Relaxed structures: P-3m1 Ta2C(10-10) on I4/mmm Ca4Bi2O(001)

3 cells of Ta2C(10-10) on 2 of Ca4Bi2O(001), with [0001] along [010]; the film is strained by +1.5% and −4.3% in the plane and +1.1% along its normal. The learned potential PET-MAD placed the film on the substrate, for up to three pairs of terminations. DFT then relaxed up to 6 Å on each side of the interface, with the rest of the substrate held and the rest of the film rigid, and the same atoms of each slab alone.

The interface (12 Bi, 15 C, 24 Ca, 6 O and 30 Ta atoms), relaxed in r2SCAN+rVV10:
87
Lattice="4.7218 0 0 0 9.4436 0 0 0 50.4" pbc="T T F"
Ca 4.719 0 7.042
Ca 4.719 4.722 7.042
Bi 2.355 2.361 7.186
Bi 2.355 7.083 7.186
O 4.721 4.72 9.504
O 4.721 9.442 9.504
Ca 2.358 -0.001 9.567
Ca 0 2.36 9.569
Ca 2.358 4.721 9.567
Ca 0 7.082 9.569
Bi 2.361 2.361 11.887
Bi 2.361 7.083 11.887
Ca 0 0 12.258
Ca 0 4.722 12.258
Ca 2.361 2.361 15.116
Ca 2.361 7.083 15.116
Bi 0 0 15.487
Bi 0 4.722 15.487
Ca 2.361 0 17.804
Ca 0 2.361 17.804
O 2.361 2.361 17.804
Ca 2.361 4.722 17.804
Ca 0 7.083 17.804
O 2.361 7.083 17.804
Bi 0 0 20.12
Bi 0 4.722 20.12
Ca 2.361 2.361 20.491
Ca 2.361 7.083 20.491
Ca 0 0 23.349
Ca 0 4.722 23.349
Bi 2.361 2.361 23.72
Bi 2.361 7.083 23.72
O 4.719 0.014 25.785
O 4.719 4.709 25.785
Ca 0.001 7.083 25.905
Ca 2.358 0.037 25.974
Ca 4.709 2.361 26.047
Ca 2.358 4.686 25.975
Bi 2.379 7.084 28.159
Bi 2.261 2.362 28.485
Ca 0.057 5.071 29.229
Ca 0.058 9.097 29.229
Ta 2.567 7.085 30.99
Ta 2.571 0.844 31.052
Ta 2.57 3.882 31.052
C 3.757 5.494 31.695
C 3.757 8.676 31.695
C 3.789 2.363 31.782
Ta 0.268 0.766 32.629
Ta 0.268 3.96 32.629
Ta 0.245 7.084 32.571
Ta 2.61 5.513 33.644
Ta 2.61 8.658 33.644
Ta 2.604 2.364 33.662
C 3.843 0.783 34.501
C 3.843 3.941 34.501
C 3.842 7.084 34.483
Ta 0.325 2.36 35.395
Ta 0.331 5.517 35.388
Ta 0.33 8.647 35.388
Ta 2.651 0.793 36.328
Ta 2.651 3.941 36.328
Ta 2.651 7.089 36.328
C 3.855 2.357 37.233
C 3.855 5.505 37.233
C 3.855 8.652 37.233
Ta 0.341 0.769 38.138
Ta 0.341 3.917 38.138
Ta 0.341 7.065 38.138
Ta 2.661 2.351 39.073
Ta 2.661 5.498 39.073
Ta 2.661 8.646 39.073
C 3.86 0.774 39.97
C 3.86 3.922 39.97
C 3.86 7.07 39.97
Ta 0.373 2.346 40.803
Ta 0.373 5.494 40.803
Ta 0.373 8.642 40.803
Ta 2.725 0.773 41.829
Ta 2.725 3.921 41.829
Ta 2.725 7.068 41.829
C 3.933 2.347 42.749
C 3.933 5.495 42.749
C 3.933 8.643 42.749
Ta 0.382 0.772 43.386
Ta 0.382 3.92 43.386
Ta 0.382 7.067 43.386

The strained slab of P-3m1 Ta2C(10-10) alone (15 C and 30 Ta atoms), relaxed in r2SCAN+rVV10:
45
Lattice="4.7218 0 0 0 9.4436 0 0 0 25.6" pbc="T T F"
Ta 2.568 0.791 6.628
Ta 2.568 3.939 6.628
Ta 2.568 7.087 6.628
C 3.782 2.364 7.271
C 3.782 5.512 7.271
C 3.782 8.66 7.271
Ta 0.245 0.79 8.204
Ta 0.245 3.938 8.204
Ta 0.245 7.086 8.204
Ta 2.596 2.365 9.207
Ta 2.596 5.513 9.207
Ta 2.596 8.661 9.207
C 3.827 0.79 10.073
C 3.827 3.938 10.073
C 3.827 7.085 10.073
Ta 0.313 2.362 10.961
Ta 0.313 5.51 10.961
Ta 0.313 8.657 10.961
Ta 2.631 0.795 11.893
Ta 2.631 3.943 11.893
Ta 2.631 7.091 11.893
C 3.836 2.358 12.798
C 3.836 5.506 12.798
C 3.836 8.654 12.798
Ta 0.321 0.77 13.703
Ta 0.321 3.918 13.703
Ta 0.321 7.066 13.703
Ta 2.641 2.352 14.638
Ta 2.641 5.5 14.638
Ta 2.641 8.648 14.638
C 3.84 0.776 15.535
C 3.84 3.924 15.535
C 3.84 7.072 15.535
Ta 0.353 2.347 16.368
Ta 0.353 5.495 16.368
Ta 0.353 8.643 16.368
Ta 2.706 0.774 17.394
Ta 2.706 3.922 17.394
Ta 2.706 7.07 17.394
C 3.913 2.348 18.314
C 3.913 5.496 18.314
C 3.913 8.644 18.314
Ta 0.362 0.773 18.95
Ta 0.362 3.921 18.95
Ta 0.362 7.069 18.95

The interface (12 Bi, 15 C, 24 Ca, 6 O and 30 Ta atoms), relaxed in r2SCAN+rVV10:
87
Lattice="4.7218 0 0 0 9.4436 0 0 0 50.4" pbc="T T F"
Ca 4.719 0 6.955
Ca 4.719 4.722 6.955
Bi 2.355 2.361 7.099
Bi 2.355 7.083 7.099
O 4.721 4.72 9.416
O 4.721 9.442 9.416
Ca 2.358 -0.001 9.48
Ca 0 2.36 9.481
Ca 2.358 4.721 9.48
Ca 0 7.082 9.481
Bi 2.361 2.361 11.799
Bi 2.361 7.083 11.799
Ca 0 0 12.171
Ca 0 4.722 12.171
Ca 2.361 2.361 15.029
Ca 2.361 7.083 15.029
Bi 0 0 15.4
Bi 0 4.722 15.4
Ca 2.361 0 17.716
Ca 0 2.361 17.716
O 2.361 2.361 17.716
Ca 2.361 4.722 17.716
Ca 0 7.083 17.716
O 2.361 7.083 17.716
Bi 0 0 20.032
Bi 0 4.722 20.032
Ca 2.361 2.361 20.404
Ca 2.361 7.083 20.404
Ca 0 0 23.262
Ca 0 4.722 23.262
Bi 2.361 2.361 23.633
Bi 2.361 7.083 23.633
O 4.72 4.741 25.802
O 4.72 9.424 25.806
Ca 4.719 2.361 25.853
Ca 2.358 4.747 25.9
Ca 4.718 7.082 25.938
Ca 2.358 9.418 25.901
Bi 2.353 2.362 28.088
Bi 2.363 7.082 28.39
Ca 4.717 0.148 28.728
Ca 4.718 4.573 28.73
Ta 2.386 2.358 31.008
Ta 2.371 5.504 31.054
Ta 2.371 8.657 31.053
Ta 4.639 0.775 31.925
Ta 4.639 3.943 31.926
Ta 4.635 7.081 31.917
C 1.157 2.359 32.784
C 1.153 5.513 32.795
C 1.154 8.649 32.795
Ta 2.38 0.792 33.69
Ta 2.38 3.926 33.69
Ta 2.38 7.081 33.695
Ta 4.708 2.361 34.613
Ta 4.707 5.509 34.618
Ta 4.707 8.658 34.618
C 1.185 0.786 35.515
C 1.185 3.932 35.515
C 1.185 7.081 35.514
Ta 2.388 2.352 36.412
Ta 2.388 5.5 36.412
Ta 2.388 8.648 36.412
Ta 4.698 0.802 37.317
Ta 4.698 3.95 37.317
Ta 4.698 7.098 37.317
C 1.181 2.366 38.223
C 1.181 5.513 38.223
C 1.181 8.661 38.223
Ta 2.386 0.788 39.128
Ta 2.386 3.936 39.128
Ta 2.386 7.084 39.128
Ta 4.699 2.365 40.007
Ta 4.699 5.512 40.007
Ta 4.699 8.66 40.007
C 1.18 0.79 40.963
C 1.18 3.938 40.963
C 1.18 7.085 40.963
Ta 2.378 2.361 41.855
Ta 2.378 5.509 41.855
Ta 2.378 8.656 41.855
Ta 0.04 0.789 42.786
Ta 0.04 3.937 42.786
Ta 0.04 7.085 42.786
C 1.113 2.362 43.47
C 1.113 5.51 43.47
C 1.113 8.658 43.47

The strained slab of P-3m1 Ta2C(10-10) alone (15 C and 30 Ta atoms), relaxed in r2SCAN+rVV10:
45
Lattice="4.7218 0 0 0 9.4436 0 0 0 25.6" pbc="T T F"
Ta 2.361 2.355 6.608
Ta 2.361 5.503 6.608
Ta 2.361 8.651 6.608
Ta 4.634 0.782 7.428
Ta 4.634 3.93 7.428
Ta 4.634 7.077 7.428
C 1.147 2.356 8.321
C 1.147 5.504 8.321
C 1.147 8.652 8.321
Ta 2.371 0.782 9.223
Ta 2.371 3.93 9.223
Ta 2.371 7.078 9.223
Ta 4.702 2.358 10.138
Ta 4.702 5.506 10.138
Ta 4.702 8.654 10.138
C 1.174 0.782 11.046
C 1.174 3.93 11.046
C 1.174 7.078 11.046
Ta 2.378 2.349 11.94
Ta 2.378 5.497 11.94
Ta 2.378 8.645 11.94
Ta 4.688 0.799 12.845
Ta 4.688 3.947 12.845
Ta 4.688 7.095 12.845
C 1.171 2.363 13.751
C 1.171 5.511 13.751
C 1.171 8.658 13.751
Ta 2.377 0.785 14.656
Ta 2.377 3.933 14.656
Ta 2.377 7.081 14.656
Ta 4.69 2.362 15.535
Ta 4.69 5.509 15.535
Ta 4.69 8.657 15.535
C 1.171 0.787 16.491
C 1.171 3.935 16.491
C 1.171 7.082 16.491
Ta 2.368 2.358 17.383
Ta 2.368 5.506 17.383
Ta 2.368 8.653 17.383
Ta 0.03 0.786 18.314
Ta 0.03 3.934 18.314
Ta 0.03 7.082 18.314
C 1.104 2.359 18.998
C 1.104 5.507 18.998
C 1.104 8.655 18.998

The interface (12 Bi, 15 C, 24 Ca, 6 O and 30 Ta atoms), relaxed in r2SCAN+rVV10:
87
Lattice="4.7218 0 0 0 9.4436 0 0 0 50.4" pbc="T T F"
Ca 4.719 0 7.117
Ca 4.719 4.722 7.117
Bi 2.355 2.361 7.26
Bi 2.355 7.083 7.26
Ca 2.358 -0.001 9.642
Ca 0 2.36 9.643
Ca 2.358 4.721 9.642
O 4.721 4.72 9.578
Ca 0 7.082 9.643
O 4.721 9.442 9.578
Bi 2.361 2.361 11.961
Bi 2.361 7.083 11.961
Ca 0 0 12.333
Ca 0 4.722 12.333
Ca 2.361 2.361 15.191
Ca 2.361 7.083 15.191
Bi 0 0 15.562
Bi 0 4.722 15.562
Ca 2.361 0 17.878
Ca 0 2.361 17.878
O 2.361 2.361 17.878
Ca 2.361 4.722 17.878
Ca 0 7.083 17.878
O 2.361 7.083 17.878
Bi 0 0 20.194
Bi 0 4.722 20.194
Ca 2.361 2.361 20.566
Ca 2.361 7.083 20.566
Ca 0 0 23.424
Ca 0 4.722 23.424
Bi 2.361 2.361 23.795
Bi 2.361 7.083 23.795
O 4.698 4.724 25.868
Ca 2.345 0.002 26.016
O 4.709 0 26
Ca 4.713 2.389 26.066
Ca 2.336 4.723 26.11
Ca 4.713 7.058 26.062
Bi 2.338 2.327 28.401
Bi 2.329 7.12 28.406
Ca 4.616 9.441 28.685
Ca 4.551 4.74 29.169
C 0.781 0.039 30.881
C 0.78 3.275 30.9
C 0.78 6.25 30.894
Ta 1.901 1.644 31.451
Ta 1.897 7.879 31.465
Ta 1.914 4.763 31.683
Ta 4.299 0.042 32.489
Ta 4.272 3.187 32.524
Ta 4.269 6.338 32.523
C 0.773 1.615 33.384
C 0.741 4.762 33.443
C 0.771 7.91 33.385
Ta 1.978 0.041 34.304
Ta 1.975 3.169 34.332
Ta 1.976 6.354 34.333
Ta 4.304 1.611 35.249
Ta 4.304 7.92 35.248
Ta 4.301 4.766 35.258
C 0.789 0.042 36.137
C 0.789 3.19 36.137
C 0.789 6.338 36.137
Ta 1.997 1.602 37.042
Ta 1.997 4.75 37.042
Ta 1.997 7.898 37.042
Ta 4.306 0.052 37.947
Ta 4.306 3.2 37.947
Ta 4.306 6.348 37.947
C 0.79 1.619 38.86
C 0.79 4.767 38.86
C 0.79 7.915 38.86
Ta 1.984 0.042 39.735
Ta 1.984 3.19 39.735
Ta 1.984 6.338 39.735
Ta 4.317 1.617 40.688
Ta 4.317 4.765 40.688
Ta 4.317 7.913 40.688
C 0.827 0.044 41.562
C 0.827 3.192 41.562
C 0.827 6.34 41.562
Ta 2.045 1.619 42.468
Ta 2.045 4.766 42.468
Ta 2.045 7.914 42.468
Ta 4.357 0.044 43.281
Ta 4.357 3.192 43.281
Ta 4.357 6.34 43.281

The strained slab of P-3m1 Ta2C(10-10) alone (15 C and 30 Ta atoms), relaxed in r2SCAN+rVV10:
45
Lattice="4.7218 0 0 0 9.4436 0 0 0 25.6" pbc="T T F"
C 0.694 0.046 6.601
C 0.694 3.194 6.601
C 0.694 6.342 6.601
Ta 1.804 1.619 7.271
Ta 1.804 4.767 7.271
Ta 1.804 7.915 7.271
Ta 4.195 0.046 8.224
Ta 4.195 3.194 8.225
Ta 4.195 6.342 8.225
C 0.67 1.619 9.111
C 0.67 4.767 9.111
C 0.67 7.915 9.111
Ta 1.886 0.045 10.044
Ta 1.886 3.193 10.044
Ta 1.886 6.341 10.044
Ta 4.214 1.623 10.961
Ta 4.214 4.771 10.961
Ta 4.214 7.919 10.961
C 0.697 0.047 11.853
C 0.697 3.195 11.853
C 0.697 6.343 11.853
Ta 1.905 1.607 12.758
Ta 1.905 4.755 12.758
Ta 1.905 7.903 12.758
Ta 4.214 0.058 13.663
Ta 4.214 3.206 13.663
Ta 4.214 6.354 13.663
C 0.698 1.625 14.575
C 0.698 4.773 14.575
C 0.698 7.92 14.575
Ta 1.892 0.047 15.451
Ta 1.892 3.195 15.451
Ta 1.892 6.343 15.451
Ta 4.225 1.623 16.403
Ta 4.225 4.77 16.403
Ta 4.225 7.918 16.403
C 0.734 0.049 17.277
C 0.734 3.197 17.277
C 0.734 6.345 17.277
Ta 1.952 1.624 18.183
Ta 1.952 4.772 18.183
Ta 1.952 7.92 18.183
Ta 4.265 0.05 18.997
Ta 4.265 3.197 18.997
Ta 4.265 6.345 18.997
